Relaxed point defects in LaCuOS (P4/nmm)

Each is one defect in a periodic cell, named by the atoms that it adds and removes. Nearby atoms may have rearranged, and its site needn't be the most stable one. Unless it was free, the lattice is the bulk crystal's, which may come from another functional.

La in place of one S atom (Cu16La17O16S15, charge +2, atomic moments summing to 0.7 μB), loosely relaxed in r2SCAN:
64
Lattice="-7.9585 -7.9585 0 7.9585 -7.9585 0 0 -7.9585 8.5369" pbc="T T T"
Cu -2.946 -12.996 0.042
Cu -0.942 -10.965 0.042
Cu 2.922 -10.983 0.027
Cu -5.032 -10.89 0.03
Cu 5.012 -8.896 0.045
Cu -0.738 -6.945 0.018
Cu -0.958 -2.932 0.043
Cu -2.991 -8.888 0.062
Cu 1.005 -8.735 0.051
Cu -2.99 -5.042 0.06
S 3.011 -8.972 1.35
S -0.945 -12.961 1.401
S 2.948 -12.963 1.4
S -0.999 -8.96 1.364
S -5.001 -8.91 1.399
S 7.002 -8.908 1.408
S -1.004 -4.945 1.363
S 3.021 -4.938 1.357
La 1.017 -14.923 2.812
La -2.975 -10.954 2.888
La 4.962 -10.951 2.891
La -2.943 -14.92 3.032
La 0.997 -10.979 3.047
La -6.959 -10.906 3.03
La -3.008 -6.961 3.033
La 1.003 -6.958 2.951
O -3.012 -12.913 4.238
O 5 -12.916 4.235
O -4.94 -10.978 4.232
O 6.932 -10.983 4.223
O -1.006 -10.917 4.238
O 2.998 -10.919 4.244
O -2.941 -8.981 4.222
O 4.929 -8.979 4.228
O -6.961 -12.924 4.258
O 0.998 -8.954 4.259
O -0.994 -6.962 4.258
O 2.99 -6.962 4.254
O 0.996 -16.88 4.434
O -0.952 -14.925 4.47
O 2.931 -14.927 4.454
O 0.997 -13.013 4.503
La -5.008 -12.97 5.525
La 6.998 -12.97 5.523
La -0.955 -8.918 5.525
La 2.944 -8.915 5.53
La -1.219 -17.134 5.561
La 3.211 -17.12 5.565
La -1.197 -12.735 5.601
La 3.186 -12.74 5.603
La 0.974 -14.999 5.951
S 0.987 -18.821 7.22
S -6.967 -14.909 7.22
S -2.946 -14.923 7.218
S 4.932 -14.925 7.215
S 0.983 -10.977 7.232
S -2.984 -18.9 7.299
S -2.99 -10.947 7.296
Cu 0.997 -20.837 8.507
Cu -4.932 -14.913 8.524
Cu 2.747 -14.898 8.534
Cu 6.93 -14.92 8.513
Cu 1.006 -13.117 8.533
Cu 0.994 -8.972 8.524

La in place of one S atom (Cu16La17O16S15, charge +4, atomic moments summing to 0.5 μB), loosely relaxed in r2SCAN:
64
Lattice="-7.9585 -7.9585 0 7.9585 -7.9585 0 0 -7.9585 8.5369" pbc="T T T"
Cu -0.94 -11.022 0.04
Cu 2.921 -11.022 0.031
Cu -5.038 -10.861 0.032
Cu 1.003 -8.869 0.042
Cu -0.921 -6.963 0.048
Cu 2.9 -6.963 0.039
Cu 1.002 -5.058 0.043
Cu -0.94 -2.901 0.04
Cu -2.893 -13.001 0.055
Cu -3.059 -8.891 0.06
Cu 5.065 -8.884 0.054
Cu -3.059 -5.036 0.061
S -0.979 -8.944 1.281
S 2.99 -8.946 1.281
S -0.979 -4.982 1.28
S 2.99 -4.979 1.281
S -0.937 -12.981 1.419
S 2.942 -12.976 1.41
S -5.016 -8.908 1.41
S 7.02 -8.903 1.419
La 1.022 -14.924 2.743
La -2.983 -10.941 2.869
La 4.972 -10.943 2.87
La 1.005 -6.964 2.94
La -3.014 -6.963 3.048
La -2.936 -14.922 3.057
La 0.999 -10.98 3.057
La -6.965 -10.903 3.054
O -3.008 -12.9 4.225
O 5.004 -12.903 4.219
O -4.942 -10.966 4.222
O 6.932 -10.97 4.219
O -1.023 -10.912 4.22
O 3.017 -10.918 4.225
O -2.951 -8.982 4.22
O 1 -8.958 4.243
O 4.952 -8.984 4.228
O -0.997 -6.963 4.242
O 2.996 -6.963 4.243
O 1.001 -4.968 4.242
O 2.903 -14.92 4.522
O 0.998 -16.833 4.552
O -0.924 -14.919 4.578
O 0.995 -13.01 4.552
La -5.016 -12.972 5.521
La 7.01 -12.973 5.516
La -0.947 -8.908 5.519
La 2.94 -8.913 5.52
La -1.241 -17.174 5.607
La 3.238 -17.149 5.595
La -1.247 -12.666 5.607
La 3.237 -12.691 5.596
La 0.97 -14.923 5.902
S 0.99 -18.853 7.205
S -6.965 -14.921 7.217
S -2.939 -14.922 7.199
S 4.925 -14.921 7.196
S 0.99 -10.989 7.206
S -2.987 -18.908 7.322
S -2.987 -10.936 7.321
Cu 0.995 -20.859 8.517
Cu -4.933 -14.922 8.527
Cu 6.931 -14.921 8.507
Cu 0.995 -8.983 8.519

La in place of one S atom (Cu16La17O16S15, charge -2, atomic moments summing to 0.6 μB), loosely relaxed in r2SCAN:
64
Lattice="-7.9585 -7.9585 0 7.9585 -7.9585 0 0 -7.9585 8.5369" pbc="T T T"
Cu 1.001 -12.956 0.009
Cu -0.901 -10.943 0.001
Cu -5.048 -6.976 0.02
Cu 5.009 -5.036 0.015
Cu -0.942 -3.053 0.033
Cu 2.897 -3.059 0.035
Cu -6.956 -8.885 0.051
Cu -2.913 -8.869 0.05
Cu 4.969 -8.904 0.076
Cu 1.071 -8.521 0.105
Cu -2.975 -5.043 0.051
S -0.949 -12.985 1.399
S 2.961 -12.984 1.396
S 3.052 -9.116 1.433
S -4.97 -8.951 1.39
S 6.99 -8.943 1.392
S -1.081 -4.942 1.446
S -1.048 -9.097 1.45
S 3.122 -4.92 1.459
La 1.005 -14.9 2.944
La -2.972 -10.96 2.948
La 1.002 -6.942 2.868
La -2.94 -14.926 3.021
La 1 -10.951 2.986
La 4.974 -10.961 2.953
La -6.954 -10.91 3.025
La -3.009 -6.969 3.023
O 1.006 -16.905 4.245
O 1 -8.927 4.213
O -0.982 -6.971 4.212
O 2.983 -6.972 4.203
O 0.999 -4.992 4.214
O -3 -12.94 4.256
O 1 -12.933 4.311
O 4.99 -12.936 4.252
O -4.943 -10.964 4.286
O 6.944 -10.972 4.272
O -0.991 -10.901 4.258
O 2.984 -10.906 4.261
O -2.955 -8.969 4.271
O 4.95 -8.975 4.273
O -0.979 -14.929 4.408
O 2.969 -14.923 4.385
La -5.002 -12.978 5.513
La 6.993 -12.975 5.512
La -1.089 -12.8 5.546
La -0.941 -8.916 5.521
La 2.94 -8.915 5.522
La -1.179 -17.062 5.632
La 3.179 -17.051 5.634
La 3.07 -12.802 5.557
La 1.005 -15.262 6.149
S 0.982 -19.069 7.128
S -6.97 -14.926 7.141
S 5.089 -14.952 7.207
S -3.144 -14.938 7.202
S 0.99 -10.778 7.197
S -2.996 -18.923 7.265
S -2.986 -10.971 7.268
Cu 0.882 -13.015 8.013
Cu -0.876 -14.74 8.219
Cu 2.814 -14.535 8.24
Cu -0.948 -22.882 8.521
Cu 2.862 -18.908 8.53

La in place of one Cu atom (Cu15La17O16S16, charge +2), loosely relaxed in r2SCAN:
64
Lattice="-7.9585 -7.9585 0 7.9585 -7.9585 0 0 -7.9585 8.5369" pbc="T T T"
Cu 0.813 -12.731 0.016
Cu -2.791 -9.147 0.004
Cu 1.032 -8.912 0.003
Cu 4.946 -8.911 0.012
La -4.976 -6.963 0.037
Cu 1.031 -5.011 0.007
Cu 4.947 -5.002 0.007
Cu -2.79 -4.78 0.002
Cu 0.807 -1.186 0.002
Cu -0.813 -6.963 0.051
Cu 6.784 -6.959 0.054
S -1.029 -12.935 1.375
S 2.987 -12.642 1.352
S -4.97 -9.24 1.354
S -0.95 -8.946 1.375
S 2.988 -8.898 1.39
S 6.928 -8.95 1.374
S -0.948 -4.975 1.377
S 2.992 -5.022 1.385
La -3.013 -14.919 3.03
La -6.98 -10.969 3.001
La -2.963 -10.971 3.003
La 0.977 -10.911 3
La 4.993 -10.909 3.003
La 1.023 -6.961 3.036
La 0.918 -14.92 3.057
La -2.897 -6.959 3.055
O 0.996 -16.909 4.245
O 2.987 -14.917 4.177
O 0.995 -12.928 4.243
O 4.979 -12.927 4.246
O -4.974 -10.937 4.25
O 2.983 -10.943 4.247
O -2.977 -8.95 4.245
O -0.994 -18.894 4.266
O -2.981 -16.91 4.29
O -4.976 -14.92 4.342
O -1 -14.92 4.275
O -6.964 -12.928 4.288
O -2.98 -12.929 4.29
O -0.993 -10.944 4.267
O 0.993 -8.953 4.286
O -0.997 -6.961 4.292
La -0.966 -16.923 5.534
La 2.988 -16.88 5.497
La 2.986 -12.956 5.498
La -4.974 -12.854 5.478
La -0.964 -12.917 5.532
La 6.935 -12.905 5.537
La -1.024 -8.974 5.538
La 2.981 -9.028 5.477
S 1.041 -14.92 7.133
S 4.925 -14.919 7.137
S -2.986 -18.937 7.152
S 0.99 -18.858 7.153
S -7.223 -14.926 7.162
S -2.729 -14.915 7.178
S 0.989 -10.984 7.152
S -2.989 -10.9 7.156
Cu -0.995 -18.901 8.528
Cu 2.983 -18.699 8.462
Cu 2.986 -14.921 8.533
Cu 2.978 -11.13 8.454
Cu -0.997 -10.942 8.528

La in place of one Cu atom (Cu15La17O16S16, charge +1, atomic moments summing to 0.5 μB), relaxed in r2SCAN:
64
Lattice="-7.9585 -7.9585 0 7.9585 -7.9585 0 0 -7.9585 8.5369" pbc="T T T"
Cu 0.814 -12.728 0.021
Cu -2.794 -9.146 0.007
Cu 4.948 -8.912 0.005
La -4.98 -6.962 0.001
Cu 2.983 -6.962 -0.001
Cu 1.032 -5.012 0.002
Cu 4.95 -5.006 0.003
Cu -2.792 -4.78 0.004
Cu 0.807 -1.193 0.01
Cu -0.781 -6.963 0.068
Cu 6.755 -6.962 0.069
S 2.987 -12.594 1.321
S -4.971 -9.288 1.321
S -1.038 -12.924 1.385
S -0.939 -8.958 1.385
S 6.919 -8.961 1.387
S 2.989 -8.886 1.389
S -0.939 -4.964 1.387
S 2.991 -5.037 1.388
La -3.001 -14.919 3.023
La 0.967 -14.918 3.032
La -6.97 -10.971 3.01
La -2.976 -10.972 3.009
La 0.989 -10.907 3.009
La 4.982 -10.908 3.008
La -2.941 -6.96 3.028
La 1.01 -6.96 3.031
O 1.004 -16.911 4.24
O 2.986 -14.918 4.211
O 1.004 -12.925 4.239
O 4.97 -12.927 4.241
O -2.988 -8.95 4.239
O -0.995 -18.894 4.266
O -2.983 -16.901 4.293
O -4.974 -14.919 4.319
O -0.987 -14.918 4.253
O -6.964 -12.936 4.295
O -2.983 -12.936 4.293
O -4.974 -10.953 4.268
O -0.994 -10.943 4.265
O 2.985 -10.925 4.268
O 0.994 -8.943 4.294
O -1.011 -6.96 4.271
La -0.965 -16.909 5.522
La 2.986 -16.89 5.506
La -4.973 -12.893 5.504
La -0.964 -12.927 5.521
La 2.985 -12.947 5.507
La 6.931 -12.918 5.529
La -1.028 -8.96 5.529
La 2.984 -8.986 5.505
S -2.977 -18.944 7.145
S 0.981 -18.852 7.143
S 1.058 -14.919 7.125
S 4.907 -14.919 7.131
S 0.983 -10.989 7.143
S -2.978 -10.893 7.146
S -7.303 -14.925 7.2
S -2.649 -14.916 7.214
Cu -0.995 -18.902 8.527
Cu 2.984 -18.687 8.459
Cu 1.034 -16.869 8.535
Cu 2.983 -11.153 8.46
Cu -0.996 -10.941 8.527

Cu in place of one O atom (Cu17La16O15S16, charge +1), relaxed in r2SCAN:
64
Lattice="-7.9585 -7.9585 0 7.9585 -7.9585 0 0 -7.9585 8.5369" pbc="T T T"
Cu -2.982 -12.933 0.005
Cu 2.993 -11.018 0.048
Cu -4.965 -10.868 0.047
Cu -0.981 -10.893 0.01
Cu 0.984 -8.982 0.01
Cu 4.976 -8.953 0.006
Cu 2.998 -6.964 0
Cu 0.985 -4.946 0.009
Cu -0.98 -3.035 0.009
Cu -2.99 -8.894 0.055
Cu -2.99 -5.035 0.056
S -0.989 -12.915 1.317
S 2.986 -8.971 1.326
S 6.971 -8.972 1.317
S 2.986 -4.956 1.324
S 2.982 -12.976 1.394
S -4.976 -8.91 1.393
S -0.995 -8.931 1.376
S -0.994 -4.996 1.375
La 0.84 -14.923 2.711
La -3.003 -14.922 2.956
La -2.97 -10.95 2.987
La 1.007 -10.964 3.013
La -6.951 -10.923 3.013
La 4.988 -10.936 2.986
La 0.958 -6.964 2.977
La -3.027 -6.964 3.086
O -2.971 -16.896 4.242
O -0.983 -14.922 4.172
O -2.971 -12.948 4.242
O -4.958 -11.002 4.25
O 3 -10.884 4.25
O 2.973 -6.964 4.222
O -0.989 -18.89 4.26
O 1.053 -16.858 4.279
O 1.052 -12.986 4.279
O 4.927 -12.934 4.3
O -0.988 -10.954 4.261
O -3.031 -8.952 4.301
O 0.987 -8.946 4.262
O -1.025 -6.964 4.277
O 0.987 -4.981 4.263
Cu 1.952 -14.922 5.1
La -0.975 -16.889 5.494
La -4.968 -12.985 5.516
La -0.976 -12.955 5.495
La 6.973 -12.926 5.53
La -0.985 -8.959 5.531
La 2.991 -8.901 5.515
La 3.068 -17.199 5.715
La 3.067 -12.645 5.716
S -3.005 -14.923 7.143
S 0.996 -18.926 7.196
S -2.953 -18.84 7.227
S -6.973 -14.922 7.193
S 0.967 -14.923 7.224
S 4.956 -14.922 7.157
S -2.954 -11.004 7.228
S 0.997 -10.919 7.195
Cu 1.016 -20.885 8.515
Cu -4.963 -14.922 8.513
Cu -1.097 -14.922 8.536
Cu 6.891 -14.922 8.474
Cu 1.016 -8.959 8.514

Cu in place of one O atom (Cu17La16O15S16, charge +3), relaxed in r2SCAN:
64
Lattice="-7.9585 -7.9585 0 7.9585 -7.9585 0 0 -7.9585 8.5369" pbc="T T T"
Cu -2.964 -12.936 0.019
Cu 2.986 -10.998 0.026
Cu -4.972 -10.887 0.026
Cu -2.987 -8.952 0.004
Cu 4.994 -8.95 0.019
Cu -1.08 -6.964 0.022
Cu -2.987 -4.975 0.004
Cu 1.009 -9.091 0.082
Cu 3.17 -6.964 0.08
Cu 1.009 -4.834 0.082
S -0.986 -12.928 1.319
S 6.973 -8.959 1.319
S 2.985 -12.988 1.352
S -0.999 -8.973 1.363
S 3.023 -8.999 1.367
S -4.973 -8.898 1.352
S -0.999 -4.953 1.363
S 3.023 -4.929 1.367
La 0.846 -14.922 2.581
La -2.829 -6.963 2.868
La 1.045 -6.964 2.945
La -2.974 -14.923 3.012
La 1.038 -10.975 3.025
La 4.967 -10.959 2.992
La -6.92 -10.911 3.024
La -2.991 -10.926 2.992
O 1.004 -8.967 4.233
O -0.97 -6.964 4.198
O 2.996 -6.964 4.247
O 1.003 -4.96 4.233
O -0.972 -18.881 4.253
O 1.212 -16.634 4.28
O -0.936 -14.922 4.279
O 1.212 -13.211 4.28
O 4.868 -13.052 4.264
O -2.973 -12.921 4.261
O -0.972 -10.963 4.253
O 2.989 -10.951 4.303
O -4.969 -10.936 4.302
O 4.985 -8.965 4.262
O -3.09 -8.833 4.264
Cu 1.062 -14.923 5.326
La -1.067 -16.957 5.549
La -4.988 -12.968 5.528
La 6.984 -12.957 5.491
La -1.066 -12.888 5.548
La -0.975 -8.928 5.491
La 2.971 -8.918 5.528
La 3.07 -17.101 5.713
La 3.069 -12.743 5.714
S 4.956 -14.923 7.118
S -2.976 -18.886 7.196
S 0.992 -18.906 7.151
S -6.992 -14.922 7.187
S -2.968 -14.922 7.15
S -2.977 -10.959 7.196
S 0.993 -10.939 7.151
S 1.05 -14.922 7.471
Cu -4.947 -14.921 8.441
Cu 1.017 -20.845 8.481
Cu -0.99 -18.9 8.527
Cu 6.887 -14.922 8.452
Cu -0.99 -10.945 8.526
Cu 1.017 -9 8.48

Cu in place of one O atom (Cu17La16O15S16, charge +2, atomic moments summing to 0.5 μB), loosely relaxed in r2SCAN:
64
Lattice="-7.9585 -7.9585 0 7.9585 -7.9585 0 0 -7.9585 8.5369" pbc="T T T"
Cu -2.968 -12.936 0.016
Cu 2.99 -10.988 0.02
Cu -4.968 -10.897 0.02
Cu 4.99 -8.951 0.017
Cu -2.986 -8.95 0.011
Cu -1.12 -6.964 0.016
Cu -2.986 -4.978 0.011
Cu 1.005 -9.089 0.06
Cu 3.149 -6.964 0.058
Cu 1.005 -4.838 0.061
S -0.976 -12.932 1.319
S 6.982 -8.955 1.32
S 2.989 -12.974 1.365
S -1.001 -8.969 1.366
S 3.016 -8.987 1.361
S -4.969 -8.911 1.365
S -1.002 -4.959 1.367
S 3.017 -4.94 1.361
La 0.875 -14.923 2.632
La -2.896 -6.964 2.947
La -2.977 -14.922 3.003
La 1.022 -10.981 3.023
La -6.937 -10.904 3.021
La -2.975 -10.936 2.985
La 4.98 -10.95 2.985
La 1.019 -6.963 2.954
O -0.951 -14.923 4.247
O 1.005 -8.964 4.238
O -0.976 -6.964 4.231
O 2.987 -6.963 4.244
O 1.004 -4.962 4.238
O -0.976 -18.88 4.258
O 1.109 -16.733 4.299
O 1.108 -13.112 4.3
O 4.924 -12.993 4.265
O -2.973 -12.927 4.259
O -0.974 -10.964 4.26
O -4.964 -10.942 4.274
O 2.994 -10.945 4.277
O 4.985 -8.958 4.26
O -3.032 -8.893 4.265
Cu 1.207 -14.923 5.305
La -1.04 -16.936 5.537
La -4.981 -12.958 5.52
La -1.04 -12.91 5.538
La 6.986 -12.942 5.504
La -0.97 -8.944 5.506
La 2.978 -8.927 5.521
La 3.077 -17.074 5.666
La 3.074 -12.772 5.667
S -2.992 -14.923 7.147
S 4.97 -14.923 7.124
S -2.973 -18.887 7.195
S 1 -18.913 7.154
S -6.976 -14.922 7.19
S -2.973 -10.958 7.196
S 1 -10.932 7.155
S 1.011 -14.922 7.458
Cu 1.025 -20.852 8.489
Cu -0.99 -18.897 8.528
Cu -4.948 -14.921 8.473
Cu 6.893 -14.922 8.464
Cu -0.99 -10.948 8.529
Cu 1.025 -8.992 8.489

Cu in place of one S atom (Cu17La16O16S15, charge +1), loosely relaxed in r2SCAN:
64
Lattice="-7.9585 -7.9585 0 7.9585 -7.9585 0 0 -7.9585 8.5369" pbc="T T T"
Cu 0.991 -9.066 0.021
Cu -1.092 -6.964 0.027
Cu 0.991 -4.859 0.02
Cu 3.121 -6.963 0.05
S 2.974 -8.954 1.271
S -0.978 -8.936 1.281
S -0.978 -4.991 1.281
S 2.973 -4.971 1.272
S -0.987 -12.938 1.352
S 2.984 -12.94 1.353
S -4.976 -8.948 1.353
S 6.973 -8.949 1.352
La -2.961 -14.92 2.994
La 0.996 -14.921 3.021
La 0.996 -10.962 2.997
La -6.97 -10.931 3
La -2.982 -10.943 2.967
La 4.973 -10.944 2.968
La -3 -6.962 2.997
La 0.995 -6.963 2.955
O -2.986 -12.929 4.24
O 4.974 -12.926 4.237
O -4.969 -10.947 4.239
O -0.998 -10.94 4.24
O 2.99 -10.939 4.24
O 6.956 -10.945 4.24
O -2.98 -8.959 4.238
O 1 -8.952 4.231
O 4.972 -8.955 4.241
O -0.997 -6.964 4.235
O 2.985 -6.963 4.228
O 1.001 -4.976 4.238
O 1 -16.906 4.302
O -0.988 -14.924 4.304
O 2.976 -14.922 4.305
O 1 -12.939 4.305
La -1.021 -16.944 5.534
La 3.015 -16.942 5.535
La -4.976 -12.941 5.509
La -1.023 -12.903 5.532
La 3.016 -12.9 5.536
La 6.971 -12.938 5.498
La -0.982 -8.945 5.503
La 2.977 -8.944 5.505
S -2.984 -14.923 7.148
S 4.973 -14.922 7.141
S -2.983 -18.899 7.161
S 0.988 -18.907 7.157
S -6.967 -14.921 7.173
S -2.983 -10.945 7.16
S 0.988 -10.938 7.155
Cu 1.011 -14.921 7.389
Cu -2.931 -20.889 8.519
Cu 1.001 -20.9 8.518
Cu 2.992 -18.964 8.496
Cu -1.007 -18.949 8.512
Cu -4.968 -18.838 8.494
Cu -3.029 -16.91 8.529
Cu 5.029 -16.914 8.518
Cu -4.974 -14.923 8.53
Cu 6.964 -14.922 8.529
Cu -3.028 -12.935 8.53
Cu -1.008 -10.894 8.51
Cu 1.001 -8.944 8.516

Cu in place of one S atom (Cu17La16O16S15, charge -1), loosely relaxed in r2SCAN:
64
Lattice="-7.9585 -7.9585 0 7.9585 -7.9585 0 0 -7.9585 8.5369" pbc="T T T"
Cu 0.981 -12.975 0.008
Cu 3.019 -11.039 0.002
Cu -0.978 -10.941 0.008
Cu 5.054 -9.004 0.019
Cu -6.94 -8.894 0.014
Cu -2.942 -8.906 0.018
Cu -5.038 -6.971 0.007
Cu 4.949 -5.032 0.024
Cu -3.073 -4.925 0.03
Cu 2.954 -2.978 0.005
Cu -1.051 -2.912 0.005
S -0.86 -8.85 1.134
S 2.862 -5.077 1.133
S 2.94 -12.98 1.399
S -1.007 -12.928 1.351
S -4.947 -8.963 1.357
S 7.014 -8.916 1.393
S 3.147 -9.113 1.461
S -1.143 -4.841 1.466
La -2.983 -10.942 2.927
La 0.998 -6.966 2.872
La -2.966 -14.953 2.987
La 0.998 -14.92 3.048
La 1.025 -10.958 2.994
La -6.991 -10.925 2.999
La -2.996 -6.936 2.996
La 4.979 -10.943 3.098
O -3.006 -12.934 4.189
O -4.971 -10.965 4.189
O -0.996 -10.921 4.185
O -2.956 -8.959 4.183
O 1.007 -8.941 4.192
O -0.979 -6.96 4.191
O 2.975 -6.969 4.189
O 0.993 -4.987 4.193
O -0.976 -18.88 4.344
O -2.965 -16.891 4.349
O 1.002 -16.905 4.315
O -0.995 -14.923 4.306
O 2.983 -14.921 4.307
O 4.957 -12.951 4.338
O 0.999 -12.935 4.31
O 2.969 -10.96 4.343
La 3.033 -16.943 5.519
La 6.986 -12.953 5.525
La -4.988 -12.946 5.471
La -1.026 -12.893 5.52
La -0.977 -8.938 5.464
La 2.961 -8.931 5.535
La -0.968 -16.886 5.641
La 2.962 -12.959 5.631
S -6.965 -14.921 7.13
S -2.991 -10.951 7.138
S 1.023 -19.014 7.162
S -2.99 -18.909 7.206
S 5.104 -14.964 7.153
S -3.119 -14.891 7.163
S 0.953 -10.817 7.167
Cu 0.999 -14.924 7.381
Cu -1.117 -14.549 8.326
Cu 1.354 -17.024 8.394
Cu 3.116 -15.246 8.352
Cu 0.67 -12.808 8.384
Cu -0.94 -22.873 8.535

Cu in place of one S atom (Cu17La16O16S15, charge -3), loosely relaxed in r2SCAN:
64
Lattice="-7.9585 -7.9585 0 7.9585 -7.9585 0 0 -7.9585 8.5369" pbc="T T T"
Cu -0.896 -14.889 0.009
Cu -2.983 -12.956 0.033
Cu -1.023 -10.937 0.027
Cu -2.929 -8.957 0.043
Cu 5.099 -8.98 0.013
Cu -5.063 -6.925 0.042
Cu -2.905 -5.025 0.026
Cu 2.934 -2.983 0.029
Cu -1.019 -2.879 0.006
Cu 1.02 -13.002 0.058
Cu -6.911 -8.856 0.052
S -0.937 -12.921 1.399
S 2.997 -12.924 1.402
S -4.936 -8.888 1.398
S 7.04 -8.893 1.412
S 3.125 -4.82 1.437
S 3.169 -9.057 1.503
S -1.013 -9.008 1.461
S -1.066 -4.82 1.485
La 1.017 -6.949 2.862
La -2.973 -14.902 2.974
La 1.031 -14.893 3.043
La -6.931 -10.94 2.982
La -2.965 -10.933 3.024
La 1.02 -10.946 3.033
La -2.982 -6.946 3.032
La 4.968 -10.957 3.065
O -0.987 -14.908 4.247
O 1.015 -8.916 4.205
O 2.977 -6.952 4.187
O -0.953 -6.947 4.205
O 1.013 -4.989 4.195
O -0.969 -18.926 4.274
O -2.999 -16.892 4.28
O 1.018 -16.904 4.256
O 2.992 -14.907 4.325
O -2.988 -12.934 4.281
O 1.017 -12.929 4.32
O 4.981 -12.948 4.338
O -4.97 -10.945 4.287
O -0.966 -10.92 4.294
O 2.975 -10.945 4.341
O -2.959 -8.927 4.291
La -0.993 -16.916 5.492
La 7.003 -12.953 5.521
La -4.985 -12.949 5.504
La -0.956 -8.915 5.51
La 2.974 -8.917 5.519
La 2.981 -16.908 5.569
La -0.989 -12.936 5.554
La 2.965 -12.955 5.69
S -6.953 -14.905 7.115
S 1.012 -19.082 7.186
S -2.976 -18.878 7.199
S -3.184 -14.902 7.186
S 5.139 -14.914 7.228
S -2.994 -10.956 7.205
S 1.007 -10.745 7.206
Cu 1.086 -14.839 7.266
Cu -1.066 -15.121 7.993
Cu 0.676 -16.956 8.095
Cu 2.979 -15.565 8.279
Cu 0.427 -12.898 8.254
Cu 2.93 -18.807 8.533

Cu in place of one S atom (Cu17La16O16S15, charge -2, atomic moments summing to 0.5 μB), loosely relaxed in r2SCAN:
64
Lattice="-7.9585 -7.9585 0 7.9585 -7.9585 0 0 -7.9585 8.5369" pbc="T T T"
Cu -0.927 -14.884 0.007
Cu -2.983 -12.957 0.035
Cu 1.024 -12.991 0.038
Cu -0.997 -10.947 0.001
Cu 2.955 -10.876 0.007
Cu 5.107 -8.994 0.027
Cu -6.917 -8.888 0.024
Cu -2.978 -8.948 0.009
Cu -5.045 -6.934 0.03
Cu -2.926 -4.989 0.038
Cu 2.966 -2.984 0.019
Cu -1.043 -2.863 0.028
S -0.952 -8.906 1.296
S -0.937 -12.906 1.384
S 2.991 -12.931 1.39
S -4.942 -8.899 1.386
S 7.042 -8.887 1.415
S 3.083 -4.868 1.393
S 3.17 -9.07 1.512
S -1.085 -4.819 1.51
La 1.015 -6.951 2.877
La -2.982 -14.912 2.979
La 1.023 -14.902 3.047
La -6.948 -10.94 2.984
La -2.979 -10.939 2.966
La 1.031 -10.944 3.016
La -2.984 -6.933 3.018
La 4.977 -10.947 3.079
O -2.989 -12.925 4.247
O -0.973 -10.914 4.242
O -2.953 -8.936 4.242
O 1.012 -8.924 4.212
O -0.96 -6.952 4.214
O 2.973 -6.961 4.205
O 1.006 -4.989 4.208
O -0.97 -18.896 4.312
O -2.976 -16.89 4.317
O 1.011 -16.905 4.275
O -0.992 -14.912 4.266
O 2.993 -14.905 4.319
O 1.015 -12.925 4.319
O -4.964 -10.948 4.253
O 4.968 -12.945 4.353
O 2.975 -10.958 4.354
La 3.003 -16.925 5.532
La -4.977 -12.944 5.493
La -1.014 -12.919 5.524
La 6.997 -12.947 5.53
La -0.967 -8.928 5.495
La 2.976 -8.927 5.532
La -0.974 -16.894 5.565
La 2.964 -12.961 5.678
S -6.964 -14.922 7.133
S 1.021 -19.06 7.164
S -2.963 -18.879 7.197
S -3.154 -14.893 7.171
S 5.093 -14.926 7.232
S -2.989 -10.95 7.186
S 0.992 -10.818 7.228
Cu 1.054 -14.87 7.289
Cu 0.873 -17.004 8.24
Cu -1.095 -14.977 8.196
Cu 0.355 -12.899 8.241
Cu 3.004 -15.597 8.258

Cu in place of one S atom (Cu17La16O16S15, charge -4, atomic moments summing to 0.5 μB), loosely relaxed in r2SCAN:
64
Lattice="-7.9585 -7.9585 0 7.9585 -7.9585 0 0 -7.9585 8.5369" pbc="T T T"
Cu -0.918 -14.885 0.005
Cu -2.988 -12.944 0.018
Cu -1.013 -10.909 0.015
Cu 2.935 -10.838 0.007
Cu -2.882 -8.95 0.033
Cu -6.912 -8.88 0.033
Cu -5.059 -6.927 0.037
Cu -2.853 -5.024 0.026
Cu 2.968 -2.99 0.007
Cu 1.022 -12.997 0.055
S -0.944 -12.918 1.383
S 3.009 -12.92 1.382
S -4.933 -8.899 1.376
S 7.028 -8.905 1.378
S -1.049 -9.05 1.53
S 3.188 -9.073 1.546
S -1.078 -4.784 1.546
S 3.137 -4.812 1.455
La 1.01 -6.953 2.852
La -2.985 -14.9 2.969
La 1.034 -14.893 3.027
La -6.931 -10.946 2.978
La 1.019 -10.93 3.022
La -2.965 -6.948 3.019
La 4.974 -10.951 3.097
La -2.967 -10.93 3.059
O 1.02 -16.923 4.192
O -1.006 -14.905 4.181
O 3.023 -14.905 4.241
O 1.019 -12.9 4.241
O 1.012 -8.912 4.217
O -0.951 -6.948 4.22
O 2.97 -6.95 4.193
O 1.012 -4.99 4.204
O -0.961 -18.915 4.302
O -2.994 -16.882 4.3
O 4.985 -12.95 4.348
O -2.988 -12.939 4.298
O -4.979 -10.943 4.306
O -0.962 -10.922 4.317
O -2.962 -8.921 4.314
O 2.972 -10.938 4.351
La -0.955 -16.876 5.493
La -4.98 -12.942 5.512
La 6.996 -12.943 5.528
La -0.964 -8.922 5.523
La 2.979 -8.92 5.526
La 2.947 -16.864 5.575
La -0.948 -12.965 5.551
La 2.936 -12.986 5.677
S -6.959 -14.909 7.121
Cu 1.077 -14.857 7.101
S 1.013 -19.061 7.198
S -2.971 -18.879 7.185
S -3.17 -14.905 7.195
S 5.109 -14.916 7.23
S -2.997 -10.96 7.194
S 1.015 -10.777 7.204
Cu -1.035 -15.081 8.023
Cu 0.682 -16.908 8.146
Cu 0.428 -13.021 8.336
Cu 2.872 -15.534 8.366
Cu 5.046 -16.942 8.533
Cu -1.011 -10.883 8.513
